Relaxed crystal structures

Li2PdGe (F-43m), relaxed in r2SCAN:
{"group": "F-43m", "cell": {"a": 6.023}, "sites": [["Li", "4a", 0, 0, 0], ["Li", "4c", 0.25, 0.25, 0.25], ["Pd", "4b", 0.5, 0.5, 0.5], ["Ge", "4d", 0.75, 0.75, 0.75]]}

LiMgPdSb (F-43m), relaxed in r2SCAN:
{"group": "F-43m", "cell": {"a": 6.576}, "sites": [["Li", "4a", 0, 0, 0], ["Mg", "4b", 0.5, 0.5, 0.5], ["Pd", "4c", 0.25, 0.25, 0.25], ["Sb", "4d", 0.75, 0.75, 0.75]]}

Li2PdP (F-43m), relaxed in r2SCAN:
{"group": "F-43m", "cell": {"a": 5.859}, "sites": [["Li", "4a", 0, 0, 0], ["Li", "4c", 0.25, 0.25, 0.25], ["Pd", "4b", 0.5, 0.5, 0.5], ["P", "4d", 0.75, 0.75, 0.75]]}

LiPdZnGe (F-43m), relaxed in r2SCAN:
{"group": "F-43m", "cell": {"a": 6.088}, "sites": [["Zn", "4a", 0, 0, 0], ["Li", "4c", 0.25, 0.25, 0.25], ["Pd", "4b", 0.5, 0.5, 0.5], ["Ge", "4d", 0.75, 0.75, 0.75]]}

LiPdCuAs (F-43m), relaxed in r2SCAN:
{"group": "F-43m", "cell": {"a": 6.012}, "sites": [["Cu", "4a", 0, 0, 0], ["Li", "4c", 0.25, 0.25, 0.25], ["Pd", "4b", 0.5, 0.5, 0.5], ["As", "4d", 0.75, 0.75, 0.75]]}

LiPdCuSb (F-43m), relaxed in r2SCAN:
{"group": "F-43m", "cell": {"a": 6.271}, "sites": [["Cu", "4a", 0, 0, 0], ["Li", "4c", 0.25, 0.25, 0.25], ["Pd", "4b", 0.5, 0.5, 0.5], ["Sb", "4d", 0.75, 0.75, 0.75]]}

LiPdAgSb (F-43m), relaxed in r2SCAN:
{"group": "F-43m", "cell": {"a": 6.496}, "sites": [["Ag", "4a", 0, 0, 0], ["Li", "4c", 0.25, 0.25, 0.25], ["Pd", "4b", 0.5, 0.5, 0.5], ["Sb", "4d", 0.75, 0.75, 0.75]]}

LiPdCuGe (F-43m), relaxed in r2SCAN:
{"group": "F-43m", "cell": {"a": 5.946}, "sites": [["Cu", "4a", 0, 0, 0], ["Li", "4c", 0.25, 0.25, 0.25], ["Pd", "4b", 0.5, 0.5, 0.5], ["Ge", "4d", 0.75, 0.75, 0.75]]}

LiPdCuSi (F-43m), relaxed in r2SCAN:
{"group": "F-43m", "cell": {"a": 5.816}, "sites": [["Cu", "4a", 0, 0, 0], ["Li", "4c", 0.25, 0.25, 0.25], ["Pd", "4b", 0.5, 0.5, 0.5], ["Si", "4d", 0.75, 0.75, 0.75]]}

MgPdCuSi (F-43m), relaxed in r2SCAN:
{"group": "F-43m", "cell": {"a": 6.046}, "sites": [["Cu", "4a", 0, 0, 0], ["Mg", "4c", 0.25, 0.25, 0.25], ["Pd", "4b", 0.5, 0.5, 0.5], ["Si", "4d", 0.75, 0.75, 0.75]]}
